Relaxed structures from a DFT study of GeCl4 adsorbed on bare anatase TiO2(101)

They can include metastable forms and reference structures, such as a clean host or a free molecule. Learned potentials proposed many of the starting structures, and made any amorphous part.

A slab (Cl4GeO96Ti48), relaxed in r2SCAN+rVV10 with the first 36 atoms held:
149
Lattice="11.3252 0 0 0 10.2475 0 0 0 34" pbc="T T F"
O 3.773 1.525 5
O 7.548 1.525 5
O 11.323 1.525 5
O 1.885 6.649 5
O 5.661 6.649 5
O 9.436 6.649 5
O 1.886 3.627 5.66
O 5.661 3.627 5.66
O 9.436 3.627 5.66
O 3.773 8.751 5.66
O 7.548 8.751 5.66
O 11.323 8.751 5.66
Ti 3.774 3.12 5.878
Ti 7.549 3.12 5.878
Ti 11.324 3.12 5.878
Ti 1.886 8.243 5.878
Ti 5.661 8.243 5.878
Ti 9.436 8.243 5.878
Ti 3.773 0.345 6.408
Ti 7.548 0.345 6.408
Ti 11.323 0.345 6.408
O 3.773 5.083 6.402
O 7.548 5.083 6.402
O 11.323 5.083 6.402
Ti 1.885 5.469 6.408
Ti 5.66 5.469 6.408
Ti 9.435 5.469 6.408
O 1.886 10.207 6.402
O 5.661 10.207 6.402
O 9.436 10.207 6.402
O 3.773 2.171 7.378
O 7.549 2.171 7.378
O 11.324 2.171 7.378
O 1.886 7.295 7.378
O 5.661 7.295 7.378
O 9.436 7.295 7.378
O 7.549 10.166 8.447
O 1.887 5.034 8.465
O 5.659 5.039 8.451
O 9.439 5.041 8.451
O 3.773 10.168 8.452
O 11.323 10.166 8.456
Ti 3.776 1.672 9.319
Ti 7.549 1.673 9.319
Ti 11.324 1.665 9.319
Ti 1.883 6.782 9.308
Ti 5.66 6.795 9.32
Ti 9.436 6.796 9.319
O 1.886 2.072 9.372
O 5.661 2.074 9.369
O 9.438 2.072 9.37
O 0.001 7.191 9.374
O 3.768 7.191 9.374
O 7.548 7.194 9.368
O 7.549 3.566 9.949
O 1.884 8.688 9.936
O 5.658 8.69 9.937
O 9.438 8.69 9.939
O 0.001 3.564 9.951
O 3.772 3.564 9.956
Ti 1.885 3.932 10.026
Ti 5.661 3.954 9.995
Ti 9.439 3.95 9.994
Ti 0.002 9.071 10.006
Ti 3.767 9.072 9.992
Ti 7.548 9.075 9.987
O 0.013 0.616 10.85
O 3.764 0.619 10.846
O 7.547 0.613 10.836
O 5.66 5.738 10.84
O 9.434 5.738 10.842
O 1.877 5.728 10.852
O 3.764 8.667 11.95
O 1.886 3.518 12.017
O 5.652 3.54 11.965
O 9.457 3.536 11.957
O 0.001 8.661 11.966
O 7.55 8.664 11.951
Ti 3.782 0.208 12.803
Ti 7.551 0.204 12.802
Ti 11.322 0.197 12.811
Ti 1.878 5.312 12.769
Ti 5.657 5.326 12.812
Ti 9.431 5.329 12.804
O 3.764 5.709 12.849
O 1.889 0.599 12.901
O 5.659 0.595 12.855
O 9.442 0.593 12.85
O -0.001 5.703 12.872
O 7.544 5.709 12.857
O 7.55 2.088 13.402
O 1.881 7.203 13.432
O 5.658 7.208 13.411
O 9.434 7.202 13.432
O 0.003 2.071 13.499
O 3.777 2.071 13.493
Ti 5.665 2.488 13.495
Ti 9.435 2.481 13.486
Ti 0.001 7.595 13.511
Ti 3.763 7.595 13.469
Ti 7.544 7.608 13.479
Ti 1.888 2.436 13.61
O 9.417 4.244 14.338
O 3.778 9.357 14.33
O 7.549 9.368 14.334
O 11.321 9.364 14.342
O 1.892 4.27 14.38
O 5.635 4.254 14.353
O 5.744 2.021 15.43
O 9.38 2.008 15.424
O 3.796 7.125 15.407
O 7.53 7.126 15.425
O 11.315 7.135 15.452
O 1.906 2.075 15.598
Ti 1.863 3.894 16.256
O 11.306 4.283 16.327
Ti 3.82 8.982 16.338
O 9.425 9.35 16.344
Ti 5.649 3.836 16.404
Ti 9.43 3.862 16.365
O 3.754 4.207 16.437
O 7.537 4.231 16.387
Ti 7.56 8.945 16.39
Ti 11.283 8.966 16.369
O 5.683 9.339 16.359
O 1.883 9.416 16.368
Ti 5.692 1.065 16.925
Ti 9.421 1.079 16.934
Ti 3.772 6.207 16.929
Ti 7.536 6.179 16.93
O 3.827 0.595 17.002
Ti 11.317 6.2 17.002
O 11.281 0.566 17.111
O 1.896 5.719 17.086
O 9.413 5.696 17.13
O 7.561 0.534 17.188
Ti 1.885 0.888 17.166
O 5.651 5.678 17.16
O 5.655 2.657 17.807
O 9.471 2.693 17.784
O 3.779 7.82 17.763
O 7.556 7.785 17.8
O 11.301 7.842 17.802
O 1.613 2.82 17.959
Cl 2.111 0.229 19.342
Cl 0.156 5.205 19.547
Ge 1.16 3.263 19.588
Cl 11.054 2.105 20.613
Cl 2.929 3.585 20.696

A slab (Cl4GeO96Ti48), relaxed in r2SCAN+rVV10 with the first 36 atoms held:
149
Lattice="11.3252 0 0 0 10.2475 0 0 0 34" pbc="T T F"
O 3.773 1.525 5
O 7.548 1.525 5
O 11.323 1.525 5
O 1.885 6.649 5
O 5.661 6.649 5
O 9.436 6.649 5
O 1.886 3.627 5.66
O 5.661 3.627 5.66
O 9.436 3.627 5.66
O 3.773 8.751 5.66
O 7.548 8.751 5.66
O 11.323 8.751 5.66
Ti 3.774 3.12 5.878
Ti 7.549 3.12 5.878
Ti 11.324 3.12 5.878
Ti 1.886 8.243 5.878
Ti 5.661 8.243 5.878
Ti 9.436 8.243 5.878
Ti 3.773 0.345 6.408
Ti 7.548 0.345 6.408
Ti 11.323 0.345 6.408
O 3.773 5.083 6.402
O 7.548 5.083 6.402
O 11.323 5.083 6.402
Ti 1.885 5.469 6.408
Ti 5.66 5.469 6.408
Ti 9.435 5.469 6.408
O 1.886 10.207 6.402
O 5.661 10.207 6.402
O 9.436 10.207 6.402
O 3.773 2.171 7.378
O 7.549 2.171 7.378
O 11.324 2.171 7.378
O 1.886 7.295 7.378
O 5.661 7.295 7.378
O 9.436 7.295 7.378
O 7.548 10.166 8.447
O 1.884 5.034 8.465
O 5.657 5.04 8.451
O 9.438 5.039 8.451
O 3.774 10.165 8.456
O 11.324 10.168 8.452
Ti 3.773 1.664 9.319
Ti 7.548 1.673 9.318
Ti 11.321 1.672 9.319
Ti 1.888 6.781 9.308
Ti 5.661 6.795 9.319
Ti 9.437 6.795 9.32
O 1.885 2.072 9.372
O 5.659 2.072 9.37
O 9.436 2.074 9.369
O 0.003 7.191 9.373
O 3.771 7.191 9.374
O 7.549 7.194 9.368
O 7.547 3.566 9.949
O 1.887 8.687 9.936
O 5.659 8.69 9.94
O 9.438 8.69 9.938
O -0.001 3.564 9.956
O 3.77 3.564 9.951
Ti 1.886 3.932 10.026
Ti 5.657 3.95 9.993
Ti 9.435 3.954 9.995
Ti 0.004 9.072 9.992
Ti 3.769 9.071 10.006
Ti 7.549 9.075 9.987
O 0.008 0.619 10.846
O 3.758 0.616 10.85
O 7.549 0.613 10.836
O 5.662 5.738 10.842
O 9.436 5.738 10.84
O 1.894 5.728 10.852
O 0.007 8.667 11.95
O 1.885 3.518 12.017
O 5.639 3.536 11.957
O 9.445 3.54 11.965
O 3.77 8.66 11.966
O 7.546 8.663 11.951
Ti 3.774 0.197 12.811
Ti 7.546 0.204 12.802
Ti 11.315 0.208 12.803
O 5.655 0.593 12.85
Ti 1.893 5.312 12.769
Ti 5.665 5.329 12.805
Ti 9.44 5.326 12.812
O 0.008 5.708 12.849
O 1.882 0.599 12.901
O 9.437 0.595 12.854
O 3.772 5.703 12.871
O 7.552 5.709 12.857
O 7.546 2.088 13.403
O 1.89 7.203 13.433
O 5.663 7.202 13.432
O 9.439 7.208 13.411
O 3.768 2.071 13.499
O 11.32 2.07 13.493
Ti 5.661 2.481 13.486
Ti 9.431 2.488 13.495
Ti 0.009 7.595 13.47
Ti 3.77 7.595 13.511
Ti 7.552 7.608 13.479
Ti 1.883 2.436 13.611
O 5.679 4.244 14.338
O 3.774 9.364 14.342
O 7.548 9.368 14.334
O 11.318 9.357 14.33
O 1.88 4.27 14.381
O 9.461 4.254 14.354
O 5.716 2.009 15.424
O 9.353 2.021 15.43
O 7.566 7.126 15.425
O 11.3 7.125 15.408
O 3.781 7.134 15.453
O 1.865 2.074 15.598
Ti 1.908 3.894 16.257
O 3.791 4.283 16.328
Ti 11.276 8.982 16.338
O 5.671 9.35 16.344
Ti 9.447 3.836 16.404
Ti 5.667 3.862 16.366
O 0.017 4.207 16.436
O 7.56 4.232 16.387
Ti 7.536 8.945 16.39
Ti 3.813 8.966 16.369
O 9.414 9.339 16.359
O 1.889 9.416 16.368
Ti 5.675 1.079 16.934
Ti 9.405 1.065 16.925
Ti -0.001 6.207 16.929
Ti 7.561 6.179 16.93
O 11.27 0.595 17.002
Ti 3.78 6.2 17.002
O 3.815 0.567 17.112
O 1.875 5.719 17.087
O 5.683 5.697 17.131
O 7.536 0.534 17.188
Ti 1.887 0.889 17.167
O 9.445 5.678 17.16
O 5.624 2.693 17.784
O 9.441 2.657 17.807
O 3.796 7.842 17.803
O 7.541 7.785 17.8
O 11.317 7.82 17.763
O 2.159 2.819 17.959
Cl 1.661 0.226 19.342
Cl 3.615 5.204 19.548
Ge 2.611 3.262 19.588
Cl 4.04 2.104 20.616
Cl 0.841 3.587 20.693

A slab (Cl4GeO96Ti48), relaxed in r2SCAN+rVV10 with the first 36 atoms held:
149
Lattice="11.3252 0 0 0 10.2475 0 0 0 34" pbc="T T F"
O 3.773 1.525 5
O 7.548 1.525 5
O 11.323 1.525 5
O 1.885 6.649 5
O 5.661 6.649 5
O 9.436 6.649 5
O 1.886 3.627 5.66
O 5.661 3.627 5.66
O 9.436 3.627 5.66
O 3.773 8.751 5.66
O 7.548 8.751 5.66
O 11.323 8.751 5.66
Ti 3.774 3.12 5.878
Ti 7.549 3.12 5.878
Ti 11.324 3.12 5.878
Ti 1.886 8.243 5.878
Ti 5.661 8.243 5.878
Ti 9.436 8.243 5.878
Ti 3.773 0.345 6.408
Ti 7.548 0.345 6.408
Ti 11.323 0.345 6.408
O 3.773 5.083 6.402
O 7.548 5.083 6.402
O 11.323 5.083 6.402
Ti 1.885 5.469 6.408
Ti 5.66 5.469 6.408
Ti 9.435 5.469 6.408
O 1.886 10.207 6.402
O 5.661 10.207 6.402
O 9.436 10.207 6.402
O 3.773 2.171 7.378
O 7.549 2.171 7.378
O 11.324 2.171 7.378
O 1.886 7.295 7.378
O 5.661 7.295 7.378
O 9.436 7.295 7.378
O 1.885 5.041 8.45
O 5.661 5.042 8.449
O 9.436 5.041 8.45
O 3.773 10.162 8.454
O 7.548 10.162 8.453
O 11.323 10.162 8.453
Ti 3.772 1.665 9.322
Ti 7.549 1.665 9.322
Ti 11.323 1.668 9.322
Ti 1.886 6.794 9.321
Ti 5.661 6.796 9.319
Ti 9.436 6.794 9.321
O 1.886 2.067 9.371
O 5.661 2.067 9.371
O 9.436 2.067 9.371
O 3.773 7.194 9.37
O 7.548 7.194 9.37
O 11.323 7.194 9.371
O 3.773 3.564 9.937
O 7.549 3.564 9.938
O 11.323 3.565 9.94
O 1.886 8.688 9.949
O 5.661 8.688 9.948
O 9.436 8.688 9.949
Ti 5.661 3.947 9.985
Ti 1.886 3.95 9.988
Ti 9.436 3.95 9.988
Ti 3.773 9.074 9.997
Ti 7.549 9.074 9.998
Ti 11.323 9.075 9.994
O 3.772 0.606 10.846
O 7.55 0.606 10.846
O 11.323 0.608 10.846
O 1.887 5.732 10.843
O 5.661 5.734 10.843
O 9.435 5.732 10.843
O 5.661 3.527 11.949
O 1.887 3.528 11.955
O 9.435 3.528 11.955
O 3.775 8.647 11.97
O 7.547 8.647 11.97
O 11.323 8.651 11.966
Ti 3.772 0.18 12.818
Ti 7.55 0.18 12.818
Ti 11.323 0.184 12.818
Ti 1.886 5.313 12.809
Ti 5.661 5.318 12.801
Ti 9.436 5.313 12.809
O 1.885 0.57 12.863
O 5.661 0.569 12.857
O 9.436 0.57 12.863
O 3.774 5.701 12.862
O 7.548 5.701 12.862
O 11.323 5.702 12.857
O 3.773 2.067 13.429
O 7.549 2.067 13.429
O 11.323 2.067 13.432
O 1.885 7.19 13.443
O 9.436 7.19 13.443
Ti 1.886 2.468 13.479
Ti 5.661 2.461 13.466
Ti 9.436 2.468 13.479
O 5.661 7.186 13.459
Ti 3.772 7.591 13.504
Ti 7.55 7.591 13.504
Ti 11.323 7.592 13.492
O 1.88 4.222 14.344
O 5.661 4.217 14.334
O 9.441 4.222 14.344
O 3.775 9.349 14.36
O 7.547 9.349 14.36
O 11.323 9.348 14.359
O 1.887 1.973 15.427
O 5.661 1.97 15.417
O 9.434 1.973 15.428
O 11.323 7.099 15.439
O 3.752 7.102 15.453
O 7.57 7.102 15.453
Ti 5.661 3.823 16.343
Ti 1.886 3.808 16.384
Ti 9.435 3.808 16.384
O 3.769 4.204 16.358
O 7.553 4.204 16.358
O 11.323 4.199 16.375
Ti 3.776 8.928 16.407
Ti 7.546 8.928 16.407
Ti 11.323 8.93 16.404
O 1.887 9.321 16.403
O 5.661 9.327 16.397
O 9.435 9.321 16.403
Ti 1.888 1.032 16.931
Ti 5.661 1.043 16.927
Ti 9.434 1.032 16.931
Ti 11.323 6.149 16.939
Ti 3.772 6.149 16.962
Ti 7.55 6.149 16.962
O 5.661 5.659 17.096
O 3.776 0.533 17.161
O 7.546 0.533 17.161
O 11.323 0.528 17.157
O 1.881 5.64 17.173
O 9.441 5.64 17.173
O 1.888 2.637 17.8
O 9.433 2.637 17.8
O 5.661 2.662 17.782
O 3.784 7.761 17.82
O 7.538 7.761 17.82
O 11.323 7.753 17.812
Cl 3.864 4.821 19.695
Cl 7.456 4.819 19.696
Ge 5.66 4.21 20.67
Cl 5.658 2.122 20.96
Cl 5.659 5.153 22.564

A slab (Cl4GeO96Ti48), relaxed in r2SCAN+rVV10 with the first 36 atoms held:
149
Lattice="11.3252 0 0 0 10.2475 0 0 0 34" pbc="T T F"
O 3.773 1.525 5
O 7.548 1.525 5
O 11.323 1.525 5
O 1.885 6.649 5
O 5.661 6.649 5
O 9.436 6.649 5
O 1.886 3.627 5.66
O 5.661 3.627 5.66
O 9.436 3.627 5.66
O 3.773 8.751 5.66
O 7.548 8.751 5.66
O 11.323 8.751 5.66
Ti 3.774 3.12 5.878
Ti 7.549 3.12 5.878
Ti 11.324 3.12 5.878
Ti 1.886 8.243 5.878
Ti 5.661 8.243 5.878
Ti 9.436 8.243 5.878
Ti 3.773 0.345 6.408
Ti 7.548 0.345 6.408
Ti 11.323 0.345 6.408
O 3.773 5.083 6.402
O 7.548 5.083 6.402
O 11.323 5.083 6.402
Ti 1.885 5.469 6.408
Ti 5.66 5.469 6.408
Ti 9.435 5.469 6.408
O 1.886 10.207 6.402
O 5.661 10.207 6.402
O 9.436 10.207 6.402
O 3.773 2.171 7.378
O 7.549 2.171 7.378
O 11.324 2.171 7.378
O 1.886 7.295 7.378
O 5.661 7.295 7.378
O 9.436 7.295 7.378
O 7.548 10.166 8.447
O 1.884 5.034 8.465
O 5.657 5.041 8.451
O 9.438 5.04 8.451
O 3.774 10.166 8.456
O 11.324 10.168 8.452
Ti 3.773 1.665 9.319
Ti 7.548 1.674 9.319
Ti 11.32 1.673 9.319
Ti 1.888 6.782 9.308
Ti 5.661 6.796 9.319
Ti 9.437 6.796 9.32
O 1.885 2.073 9.372
O 5.659 2.072 9.37
O 9.436 2.074 9.37
O 0.003 7.191 9.374
O 3.771 7.191 9.374
O 7.548 7.195 9.368
O 7.547 3.566 9.95
O 1.887 8.688 9.936
O 5.659 8.69 9.94
O 9.438 8.69 9.938
O 3.77 3.564 9.951
O 11.324 3.565 9.956
Ti 1.886 3.932 10.027
Ti 5.657 3.951 9.994
Ti 9.435 3.955 9.995
Ti 0.004 9.073 9.992
Ti 3.769 9.071 10.006
Ti 7.549 9.075 9.987
O 0.007 0.619 10.846
O 3.758 0.616 10.85
O 7.549 0.613 10.836
O 5.662 5.739 10.842
O 9.436 5.738 10.84
O 1.894 5.729 10.852
O 1.885 3.519 12.017
O 5.639 3.537 11.957
O 9.444 3.541 11.965
O 0.007 8.668 11.95
O 3.77 8.661 11.966
O 7.546 8.664 11.951
Ti 3.774 0.199 12.811
Ti 7.545 0.205 12.802
Ti 11.314 0.209 12.803
Ti 1.893 5.313 12.769
Ti 5.665 5.33 12.805
Ti 9.439 5.327 12.812
O 0.007 5.709 12.848
O 1.882 0.6 12.901
O 5.654 0.594 12.85
O 9.437 0.596 12.855
O 3.772 5.704 12.871
O 7.552 5.71 12.857
O 7.546 2.089 13.403
O 1.889 7.204 13.433
O 5.662 7.203 13.432
O 9.438 7.209 13.411
O 3.768 2.071 13.5
O 11.319 2.071 13.494
Ti 5.66 2.482 13.486
Ti 9.431 2.489 13.496
Ti 0.008 7.596 13.47
Ti 3.77 7.596 13.511
Ti 7.552 7.609 13.48
Ti 1.883 2.437 13.612
O 5.679 4.245 14.338
O 3.774 9.365 14.342
O 7.547 9.369 14.334
O 11.317 9.358 14.33
O 1.879 4.271 14.38
O 9.461 4.255 14.354
O 5.715 2.01 15.425
O 9.351 2.023 15.43
O 7.565 7.127 15.426
O 11.3 7.126 15.408
O 3.781 7.136 15.453
O 1.865 2.076 15.598
Ti 1.907 3.896 16.256
O 3.79 4.284 16.328
Ti 11.275 8.983 16.338
O 5.671 9.352 16.345
Ti 9.446 3.838 16.404
Ti 5.666 3.863 16.366
O 0.016 4.208 16.437
O 7.559 4.233 16.387
Ti 7.535 8.946 16.391
Ti 3.812 8.967 16.369
O 9.412 9.34 16.359
O 1.888 9.418 16.368
Ti 5.674 1.08 16.935
Ti 9.403 1.066 16.925
Ti 7.56 6.18 16.93
Ti 11.323 6.208 16.929
O 11.269 0.597 17.002
Ti 3.78 6.202 17.001
O 3.814 0.568 17.113
O 1.874 5.72 17.086
O 5.682 5.698 17.132
O 7.535 0.535 17.189
Ti 1.886 0.891 17.168
O 9.444 5.68 17.16
O 5.623 2.694 17.785
O 9.44 2.659 17.807
O 3.794 7.844 17.803
O 7.54 7.786 17.801
O 11.317 7.821 17.763
O 2.157 2.82 17.96
Cl 1.658 0.228 19.342
Cl 3.609 5.209 19.548
Ge 2.6 3.269 19.59
Cl 4.021 2.114 20.632
Cl 0.822 3.602 20.681

A slab (Cl4GeO96Ti48), relaxed in r2SCAN+rVV10 with the first 36 atoms held:
149
Lattice="11.3252 0 0 0 10.2475 0 0 0 34" pbc="T T F"
O 3.773 1.525 5
O 7.548 1.525 5
O 11.323 1.525 5
O 1.885 6.649 5
O 5.661 6.649 5
O 9.436 6.649 5
O 1.886 3.627 5.66
O 5.661 3.627 5.66
O 9.436 3.627 5.66
O 3.773 8.751 5.66
O 7.548 8.751 5.66
O 11.323 8.751 5.66
Ti 3.774 3.12 5.878
Ti 7.549 3.12 5.878
Ti 11.324 3.12 5.878
Ti 1.886 8.243 5.878
Ti 5.661 8.243 5.878
Ti 9.436 8.243 5.878
Ti 3.773 0.345 6.408
Ti 7.548 0.345 6.408
Ti 11.323 0.345 6.408
O 3.773 5.083 6.402
O 7.548 5.083 6.402
O 11.323 5.083 6.402
Ti 1.885 5.469 6.408
Ti 5.66 5.469 6.408
Ti 9.435 5.469 6.408
O 1.886 10.207 6.402
O 5.661 10.207 6.402
O 9.436 10.207 6.402
O 3.773 2.171 7.378
O 7.549 2.171 7.378
O 11.324 2.171 7.378
O 1.886 7.295 7.378
O 5.661 7.295 7.378
O 9.436 7.295 7.378
O 1.886 5.042 8.449
O 5.661 5.041 8.45
O 9.435 5.041 8.45
O 3.773 10.162 8.453
O 7.548 10.162 8.453
O 11.323 10.162 8.453
Ti 3.774 1.665 9.321
Ti 7.548 1.668 9.322
Ti 11.323 1.665 9.321
Ti 1.886 6.795 9.319
Ti 5.661 6.794 9.321
Ti 9.436 6.794 9.321
O 1.886 2.067 9.371
O 5.661 2.068 9.37
O 9.436 2.068 9.371
O 3.773 7.194 9.37
O 7.548 7.194 9.371
O 11.324 7.194 9.37
O 3.774 3.564 9.937
O 7.548 3.565 9.94
O 11.323 3.565 9.937
O 1.886 8.688 9.948
O 5.661 8.688 9.948
O 9.436 8.688 9.948
Ti 1.886 3.947 9.985
Ti 5.66 3.95 9.988
Ti 9.436 3.95 9.988
Ti 3.774 9.074 9.997
Ti 7.548 9.075 9.994
Ti 11.323 9.074 9.997
O 3.775 0.606 10.846
O 7.548 0.608 10.846
O 11.322 0.606 10.846
O 1.886 5.734 10.843
O 5.66 5.732 10.843
O 9.437 5.732 10.843
O 1.886 3.527 11.948
O 5.66 3.528 11.955
O 9.437 3.528 11.955
O 0 8.647 11.97
O 3.772 8.647 11.97
O 7.548 8.651 11.965
Ti 3.775 0.181 12.817
Ti 7.548 0.185 12.817
Ti 11.322 0.181 12.817
Ti 1.886 5.318 12.8
Ti 5.661 5.314 12.809
Ti 9.436 5.314 12.809
O 1.886 0.569 12.856
O 5.661 0.57 12.862
O 9.436 0.57 12.862
O -0.001 5.701 12.862
O 3.773 5.701 12.862
O 7.549 5.701 12.857
O 3.774 2.067 13.429
O 7.548 2.067 13.432
O 11.323 2.067 13.429
O 5.662 7.191 13.442
O 9.435 7.19 13.442
Ti 1.886 2.462 13.466
Ti 5.661 2.468 13.479
Ti 9.436 2.468 13.479
O 1.886 7.186 13.458
Ti 3.775 7.591 13.504
Ti 7.549 7.592 13.491
Ti 11.322 7.591 13.504
O 1.886 4.217 14.334
O 5.666 4.222 14.344
O 9.431 4.222 14.344
O 0 9.349 14.359
O 3.772 9.349 14.359
O 7.549 9.348 14.358
O 1.886 1.97 15.417
O 5.66 1.973 15.427
O 9.437 1.973 15.427
O 7.548 7.099 15.438
O 3.795 7.102 15.451
O 11.302 7.102 15.452
Ti 1.886 3.824 16.343
Ti 5.66 3.808 16.384
Ti 9.437 3.808 16.384
O 3.778 4.204 16.358
O 7.549 4.199 16.375
O 11.319 4.204 16.358
Ti 0.001 8.929 16.405
Ti 3.771 8.928 16.405
Ti 7.549 8.931 16.403
O 1.886 9.328 16.395
O 5.66 9.321 16.402
O 9.437 9.321 16.402
Ti 1.886 1.044 16.927
Ti 5.659 1.032 16.931
Ti 9.438 1.032 16.931
Ti 7.548 6.15 16.937
Ti 3.775 6.149 16.961
Ti 11.322 6.15 16.961
O 1.886 5.66 17.093
O 0.001 0.533 17.16
O 3.771 0.533 17.16
O 7.548 0.528 17.157
O 5.666 5.641 17.172
O 9.431 5.641 17.172
O 5.658 2.637 17.8
O 9.439 2.637 17.8
O 1.887 2.662 17.782
O 0.009 7.763 17.819
O 3.763 7.762 17.819
O 7.548 7.753 17.811
Cl 0.088 4.849 19.69
Cl 3.684 4.847 19.689
Ge 1.886 4.251 20.671
Cl 1.885 2.166 20.98
Cl 1.89 5.219 22.552
